Relaxed surfaces of CaCO3 (Pnma)

Miller indices refer to the conventional cell with roughly a = 5.7 Å, b = 5.0 Å, c = 8.0 Å. A slab's termination, or an adsorbate's site, needn't be the most stable one. Unless it was free, the lattice is the bulk crystal's, which may come from another functional.

A (101) slab (12 C, 12 Ca and 36 O atoms), relaxed in r2SCAN:
60
Lattice="4.9559 0 0 0 9.7754 0 0 0 28.0535" pbc="T T F"
O 2.588 5.019 7.57
O 4.846 5.019 7.57
C 3.717 4.521 7.91
Ca 1.239 3.021 8.085
O 0.133 0.865 8.318
O 2.345 0.865 8.318
C 1.239 0.274 8.567
O 3.717 3.43 8.619
Ca 1.239 6.623 8.702
O 1.239 8.894 9.161
O 3.717 7.261 9.272
Ca 3.717 9.577 9.989
C 3.717 6.291 10.105
O 1.239 3.131 10.355
O 2.607 5.77 10.499
O 4.827 5.77 10.499
C 1.239 1.988 10.948
Ca 3.717 3.547 11.045
O 0.126 1.445 11.28
O 2.352 1.445 11.28
O 2.603 8.331 12.064
O 4.83 8.331 12.064
Ca 1.239 6.253 12.479
C 3.717 7.827 12.46
O 0.127 4.037 13.004
O 2.351 4.037 13.004
Ca 1.239 0.238 13.181
O 3.717 6.77 13.193
C 1.239 3.492 13.361
O 3.717 0.852 13.931
O 1.239 2.466 14.122
C 3.717 9.602 14.693
Ca 3.717 3.081 14.872
O 1.239 6.323 14.861
O 2.605 9.057 15.049
O 4.829 9.057 15.049
C 1.239 5.267 15.593
Ca 3.717 6.84 15.574
O 0.125 4.762 15.989
O 2.353 4.762 15.989
O 2.604 1.873 16.773
O 4.83 1.873 16.773
Ca 1.239 9.547 17.009
C 3.717 1.33 17.106
O 0.129 7.324 17.554
O 2.349 7.324 17.554
O 3.717 0.187 17.698
C 1.239 6.803 17.948
Ca 1.239 3.517 18.064
O 1.239 5.833 18.781
O 3.717 4.199 18.892
Ca 3.717 6.471 19.351
O 1.239 9.664 19.434
C 3.717 3.044 19.486
O 2.611 2.453 19.735
O 4.823 2.453 19.735
Ca 3.717 0.297 19.969
C 1.239 8.572 20.144
O 0.11 8.074 20.484
O 2.368 8.074 20.484

A (210) slab (20 C, 20 Ca and 60 O atoms), relaxed in r2SCAN:
100
Lattice="7.9449 0 0 0 11.4315 0 0 0 26.3653" pbc="T T F"
O 6.58 2.62 7.571
O 5.337 8.336 7.571
O 1.314 5.379 7.867
O 2.659 11.095 7.867
Ca 4.641 1.1 7.988
C 5.865 3.593 8.013
Ca 7.276 6.815 7.988
C 6.052 9.309 8.013
O 4.61 3.462 8.176
O 7.308 9.178 8.176
O 0.66 0.586 8.397
C 1.922 0.591 8.367
O 6.453 4.687 8.411
C 2.05 6.307 8.367
O 3.313 6.302 8.397
O 5.465 10.402 8.411
Ca 0.663 3.243 8.839
Ca 3.309 8.959 8.839
O 2.542 1.643 8.865
O 1.43 7.359 8.865
Ca 4.594 5.248 10.037
Ca 7.324 10.964 10.037
O 5.449 1.221 10.111
O 6.468 6.936 10.111
O 2.499 3.913 10.371
O 1.473 9.628 10.371
C 6.085 2.248 10.573
O 7.358 2.258 10.591
O 4.56 7.974 10.591
C 5.832 7.963 10.573
O 0.587 4.958 10.819
O 3.386 10.674 10.819
C 1.865 4.903 10.894
C 2.108 10.619 10.894
O 5.41 3.216 11.082
O 6.507 8.931 11.082
Ca 3.28 1.826 11.313
Ca 0.692 7.541 11.313
O 1.447 0.155 11.423
O 2.525 5.87 11.423
O 5.389 5.555 12.478
O 6.528 11.271 12.478
Ca 7.273 3.93 12.629
Ca 4.645 9.646 12.629
O 1.427 2.5 12.833
O 2.545 8.216 12.833
O 4.594 0.791 13.047
C 5.875 0.819 12.993
C 6.042 6.535 12.993
O 7.323 6.507 13.047
O 3.351 3.506 13.319
O 0.622 9.222 13.319
C 2.07 3.478 13.373
C 1.903 9.194 13.373
O 6.518 1.797 13.532
O 5.4 7.513 13.532
Ca 0.672 0.367 13.736
Ca 3.3 6.083 13.736
O 1.417 4.457 13.887
O 2.556 10.173 13.887
O 6.498 4.142 14.943
O 5.419 9.858 14.943
Ca 4.664 2.471 15.053
Ca 7.253 8.187 15.053
O 2.535 1.081 15.284
O 1.438 6.797 15.284
O 4.559 5.055 15.546
C 5.837 5.11 15.471
C 6.08 10.825 15.471
O 7.358 10.77 15.546
O 0.587 2.039 15.774
C 1.86 2.049 15.792
C 2.112 7.765 15.792
O 3.385 7.754 15.774
O 5.446 0.384 15.995
O 6.471 6.1 15.995
O 2.496 3.076 16.254
Ca 0.621 4.765 16.328
O 1.477 8.792 16.254
Ca 3.351 10.481 16.328
Ca 7.282 1.054 17.526
O 5.403 2.654 17.501
Ca 4.636 6.77 17.526
O 6.515 8.369 17.501
C 6.023 3.706 17.998
O 7.285 3.711 17.968
O 2.48 5.326 17.955
O 4.632 9.427 17.968
C 5.895 9.422 17.998
O 1.492 11.042 17.955
O 3.335 0.835 18.189
O 0.637 6.55 18.189
C 2.08 0.704 18.352
Ca 3.304 3.198 18.377
C 1.892 6.42 18.352
Ca 0.669 8.913 18.377
O 5.286 4.634 18.499
O 6.631 10.349 18.499
O 1.365 1.677 18.795
O 2.607 7.393 18.795

A (211) slab (20 C, 20 Ca and 60 O atoms), relaxed in r2SCAN:
100
Lattice="9.3639 0 0 4.1181 10.1568 0 0 0 26.6699" pbc="T T F"
O 9.237 5.833 7.645
O 1.436 0.95 7.695
O 3.648 1.347 7.861
C 2.413 1.652 8.057
C 9.166 6.974 8.196
Ca 9.476 3.772 8.39
O 7.02 0.293 8.48
O 8.024 7.531 8.474
O 10.22 7.648 8.534
Ca 4.423 3.53 8.575
O 2.198 2.806 8.688
O 5.451 5.677 8.728
O 3.231 5.616 8.755
C 7.204 1.472 8.923
C 4.319 6.261 8.912
Ca 8.909 9.661 8.964
O 8.412 1.88 9.138
Ca 4.205 9.846 9.118
O 6.219 2.247 9.228
O 4.297 7.478 9.377
O 6.599 9.41 9.893
O 8.02 4.715 10.139
O 10.233 4.804 10.322
Ca 6.681 7.023 10.321
Ca 11.387 7.027 10.462
C 2.449 0.322 10.599
C 9.065 5.304 10.588
O 1.303 0.833 10.918
O 3.526 0.927 10.93
O 4.439 3.713 10.86
O 9.986 9.228 11.048
O 12.212 9.326 11.024
O 8.983 6.407 11.218
C 11.067 9.844 11.324
Ca 2.136 3.096 11.395
Ca 6.805 3.128 11.449
C 4.496 4.868 11.456
O 5.632 5.343 11.788
O 3.405 5.457 11.766
O 6.917 0.792 11.983
O 9.184 2.708 12.251
O 5.273 8.275 12.452
O 7.501 8.257 12.529
Ca 9.302 0.333 12.903
C 9.162 3.792 12.944
C 6.376 8.777 12.872
Ca 4.601 0.296 13.013
O 11.237 7.267 13.091
O 8.031 4.325 13.251
O 10.256 4.378 13.253
O 3.226 2.585 13.417
O 5.451 2.638 13.419
O 6.363 9.853 13.579
C 4.32 3.171 13.726
Ca 8.881 6.667 13.657
Ca 4.18 6.631 13.767
C 11.224 8.343 13.798
O 10.099 8.863 14.141
O 12.327 8.845 14.218
O 4.298 4.256 14.418
O 6.565 6.171 14.687
O 0.713 1.507 14.904
O 7.85 1.62 14.882
C 8.986 2.095 15.214
Ca 6.677 3.835 15.221
Ca 1.982 3.867 15.275
C 6.533 7.276 15.346
O 4.499 0.556 15.452
O 5.388 7.794 15.646
O 7.614 7.892 15.622
O 9.956 6.036 15.739
O 9.043 3.251 15.81
O 2.815 6.13 15.752
C 4.417 1.659 16.082
C 11.033 6.641 16.071
Ca 6.213 10.093 16.208
O 3.249 2.159 16.347
Ca 10.919 10.097 16.349
O 5.462 2.248 16.531
O 11.001 7.71 16.777
O 3.939 9.642 17.292
O 7.263 4.716 17.442
O 5.07 5.083 17.532
Ca 4.031 7.274 17.551
C 6.278 5.492 17.747
Ca 8.691 7.459 17.706
C 9.163 0.702 17.758
O 0.888 1.348 17.915
O 8.031 1.286 17.942
O 1.921 4.158 17.982
Ca 9.059 3.433 18.095
O 7.38 9.472 18.136
O 6.462 6.67 18.189
O 9.576 9.589 18.196
Ca 4.006 3.191 18.28
C 8.434 10.146 18.474
C 11.068 5.311 18.612
O 9.834 5.616 18.809
O 4.245 1.131 19.025
O 2.682 6.013 18.975

A (100) slab (8 C, 8 Ca and 24 O atoms), relaxed in r2SCAN:
40
Lattice="4.9559 0 0 0 7.9449 0 0 0 25.4244" pbc="T T F"
O 1.239 0.723 7.556
C 1.239 1.998 7.586
O 0.132 2.663 7.661
O 2.345 2.663 7.661
Ca 3.717 0.885 8.43
Ca 1.239 4.532 8.618
O 2.603 6.54 9.236
O 4.831 6.54 9.236
C 3.717 5.902 9.3
O 3.717 4.618 9.367
O 0.126 1.427 10.414
O 2.352 1.427 10.414
C 1.239 2.066 10.434
O 1.239 3.344 10.572
Ca 1.239 7.291 11.184
Ca 3.717 3.299 11.397
O 3.717 7.351 12.134
O 2.605 5.423 12.158
O 4.829 5.423 12.158
C 3.717 6.075 12.175
C 1.239 1.87 13.25
O 1.239 0.594 13.291
O 0.127 2.522 13.267
O 2.351 2.522 13.267
Ca 1.239 4.646 14.028
Ca 3.717 0.654 14.241
O 3.717 4.601 14.853
C 3.717 5.879 14.99
O 2.604 6.518 15.01
O 4.83 6.518 15.01
C 1.239 2.043 16.124
O 1.239 3.327 16.058
O 0.125 1.405 16.188
O 2.353 1.405 16.188
Ca 3.717 3.413 16.806
Ca 1.239 7.06 16.994
O 2.61 5.282 17.763
O 4.823 5.282 17.763
C 3.717 5.947 17.839
O 3.717 7.222 17.868
